Relaxed crystal structures

Ba2Cr2Ti4O13 (C2/m), relaxed in HSE06:
{"group": "C2/m", "cell": {"a": 14.936, "b": 3.892, "c": 9.109, "beta": 98.29}, "sites": [["Ba", "4i", 0.4479, 0, 0.2301], ["Cr", "4i", 0.2441, 0, 0.7591], ["Ti", "4i", 0.1244, 0, 0.0859], ["Ti", "4i", 0.1665, 0, 0.436], ["O", "2a", 0, 0, 0], ["O", "4i", 0.0687, 0, 0.3028], ["O", "4i", 0.1305, 0, 0.6169], ["O", "4i", 0.1688, 0, 0.9166], ["O", "4i", 0.2376, 0, 0.2429], ["O", "4i", 0.3008, 0, 0.5721], ["O", "4i", 0.3664, 0, 0.8847]]}

Zn2Ti3O8 (P4332), relaxed in HSE06:
{"group": "P4_332", "cell": {"a": 8.389}, "sites": [["Zn", "8c", -0.005, -0.005, -0.005], ["Ti", "12d", 0.125, 0.3652, 0.8848], ["O", "8c", 0.3911, 0.3911, 0.3911], ["O", "24e", 0.1032, 0.1417, 0.3922]]}

Mg2Ti3O8 (P4332), relaxed in HSE06:
{"group": "P4_332", "cell": {"a": 8.412}, "sites": [["Mg", "8c", -0.0042, -0.0042, -0.0042], ["Ti", "12d", 0.125, 0.3677, 0.8823], ["O", "8c", 0.3895, 0.3895, 0.3895], ["O", "24e", 0.1, 0.1448, 0.3923]]}

La4Ti3O12 (R-3), relaxed in r2SCANh:
{"group": "R-3", "cell": {"a": 5.548, "c": 26.17}, "sites": [["La", "6c", 0, 0, 0.2877], ["La", "6c", 0, 0, 0.1341], ["Ti", "3a", 0, 0, 0], ["Ti", "6c", 0, 0, 0.4244], ["O", "18f", 0.224, 0.3322, 0.0412], ["O", "18f", 0.4365, 0.0053, 0.1222]]}

Zn11Ga6Ti6O32 (R-3m), relaxed in HSE06:
{"group": "R-3m", "cell": {"a": 11.876, "c": 14.526}, "sites": [["Zn", "6c", 0, 0, 0.3823], ["Zn", "18h", -0.1694, 0.1694, 0.0479], ["Zn", "9e", 0.5, 0, 0], ["Ga", "18g", 0.2487, 0, 0.5], ["Ti", "18h", 0.0833, -0.0833, 0.1585], ["O", "6c", 0, 0, 0.2367], ["O", "18h", -0.1646, 0.1646, -0.0894], ["O", "18h", -0.0791, 0.0791, 0.097], ["O", "18h", 0.0904, -0.0904, 0.4262], ["O", "36i", 0.3192, 0.4116, 0.4281]]}

Zn4Ti3Ge3O16 (R32), relaxed in HSE06:
{"group": "R32", "cell": {"a": 11.742, "c": 14.437}, "sites": [["Zn", "6c", 0, 0, 0.3712], ["Zn", "18f", -0.1621, 0.1678, 0.0441], ["Ti", "9d", 0.5141, 0, 0], ["Ti", "9e", 0.2421, 0, 0.5], ["Ge", "18f", 0.0821, 0.1665, 0.1622], ["O", "6c", 0, 0, 0.2347], ["O", "18f", 0.0184, 0.2536, 0.2428], ["O", "18f", 0.2226, 0.486, 0.2545], ["O", "18f", 0.1383, 0.3138, 0.0913], ["O", "18f", 0.2243, 0.2396, 0.2538], ["O", "18f", 0.158, 0.0831, 0.1035]]}

Zn4Mn3Ti3O16 (R32), relaxed in HSE06:
{"group": "R32", "cell": {"a": 11.704, "c": 14.398}, "sites": [["Zn", "6c", 0, 0, 0.3742], ["Zn", "18f", -0.1621, 0.1648, 0.043], ["Ti", "9d", 0.5132, 0, 0], ["Ti", "9e", 0.2454, 0, 0.5], ["Mn", "18f", 0.0796, 0.164, 0.1659], ["O", "6c", 0, 0, 0.2365], ["O", "18f", 0.0162, 0.2534, 0.2441], ["O", "18f", 0.2218, 0.4855, 0.2537], ["O", "18f", 0.1369, 0.3106, 0.0925], ["O", "18f", 0.2258, 0.2404, 0.2545], ["O", "18f", 0.1554, 0.081, 0.1035]]}

Mg2TiGeO6 (R3), relaxed in HSE06:
{"group": "R3", "cell": {"a": 4.998, "c": 13.772}, "sites": [["Mg", "3a", 0, 0, 0.355], ["Mg", "3a", 0, 0, 0.6407], ["Ti", "3a", 0, 0, 0.1468], ["Ge", "3a", 0, 0, 0.8496], ["O", "9b", 0.3218, 0.03, 0.2454], ["O", "9b", -0.3066, -0.0161, -0.2442]]}

Mg11Al6Ti6O32 (R-3m), relaxed in r2SCANh:
{"group": "R-3m", "cell": {"a": 11.67, "c": 14.349}, "sites": [["Mg", "6c", 0, 0, 0.3826], ["Mg", "18h", -0.1701, 0.1701, 0.0467], ["Mg", "9e", 0.5, 0, 0], ["Al", "18g", 0.2449, 0, 0.5], ["Ti", "18h", 0.0852, -0.0852, 0.1593], ["O", "6c", 0, 0, 0.2394], ["O", "18h", -0.169, 0.169, -0.0917], ["O", "18h", -0.08, 0.08, 0.096], ["O", "18h", 0.0907, -0.0907, 0.4279], ["O", "36i", 0.3169, 0.4053, 0.4282]]}

Mg6Zn8Ti9O32 (R-3m), relaxed in r2SCANh:
{"group": "R-3m", "cell": {"a": 11.875, "c": 14.48}, "sites": [["Zn", "6c", 0, 0, 0.375], ["Zn", "18h", -0.1696, 0.1696, 0.0431], ["Ti", "9e", 0.5, 0, 0], ["Mg", "18g", 0.2471, 0, 0.5], ["Ti", "18h", 0.0839, -0.0839, 0.1587], ["O", "6c", 0, 0, 0.2353], ["O", "18h", -0.1607, 0.1607, -0.0911], ["O", "18h", -0.0823, 0.0823, 0.1004], ["O", "18h", 0.0914, -0.0914, 0.4144], ["O", "36i", 0.3155, 0.4129, 0.4182]]}

Mg11Al6Ti6O32 (R-3m), relaxed in HSE06:
{"group": "R-3m", "cell": {"a": 11.681, "c": 14.392}, "sites": [["Mg", "6c", 0, 0, 0.3829], ["Mg", "18h", -0.1698, 0.1698, 0.0469], ["Mg", "9e", 0.5, 0, 0], ["Al", "18g", 0.2451, 0, 0.5], ["Ti", "18h", 0.0851, -0.0851, 0.1598], ["O", "6c", 0, 0, 0.2395], ["O", "18h", -0.1686, 0.1686, -0.0917], ["O", "18h", -0.0799, 0.0799, 0.097], ["O", "18h", 0.0907, -0.0907, 0.4281], ["O", "36i", 0.3169, 0.4056, 0.4282]]}

Mg11Al6Ti6O32 (R32), relaxed in HSE06:
{"group": "R32", "cell": {"a": 11.769, "c": 14.219}, "sites": [["Mg", "6c", 0, 0, 0.3794], ["Mg", "18f", -0.1709, 0.1709, 0.0442], ["Mg", "9e", 0.2432, 0, 0.5], ["Al", "9e", 0.7511, 0, 0.5], ["Al", "9d", 0.5056, 0, 0], ["Ti", "18f", 0.0863, -0.083, 0.1622], ["O", "6c", 0, 0, 0.2391], ["O", "18f", 0.3271, 0.1707, -0.0929], ["O", "18f", -0.08, 0.0861, 0.1023], ["O", "18f", -0.1848, -0.0801, 0.4185], ["O", "18f", 0.3149, 0.4033, 0.421], ["O", "18f", 0.1023, 0.412, 0.4143]]}

Mg11Al6Ti6O32 (C2/m), relaxed in HSE06:
{"group": "C2/m", "cell": {"a": 11.739, "b": 11.707, "c": 8.261, "beta": 90.65}, "sites": [["Mg", "2b", 0, 0.5, 0], ["Mg", "4h", 0, 0.2558, 0.5], ["Mg", "4i", 0.3792, 0, 0.3839], ["Mg", "4i", -0.1269, 0, 0.3897], ["Mg", "8j", 0.1291, 0.2555, -0.1222], ["Al", "4f", 0.25, 0.25, 0.5], ["Al", "8j", 0.3733, 0.1218, 0.7443], ["Ti", "4i", 0.2452, 0, -0.0069], ["Ti", "8j", 0.1184, 0.1281, 0.2457], ["O", "4i", 0.2421, 0, 0.2343], ["O", "4i", 0.0196, 0, 0.2703], ["O", "4i", -0.2586, 0, 0.242], ["O", "4i", 0.5205, 0, 0.2542], ["O", "8j", 0.1386, 0.1212, 0.0181], ["O", "8j", -0.0155, 0.2527, -0.2471], ["O", "8j", 0.3661, 0.1362, 0.5183], ["O", "8j", 0.2613, 0.2477, 0.7332], ["O", "8j", 0.3675, 0.3609, 0.5177], ["O", "8j", 0.6313, 0.1139, 0.024]]}
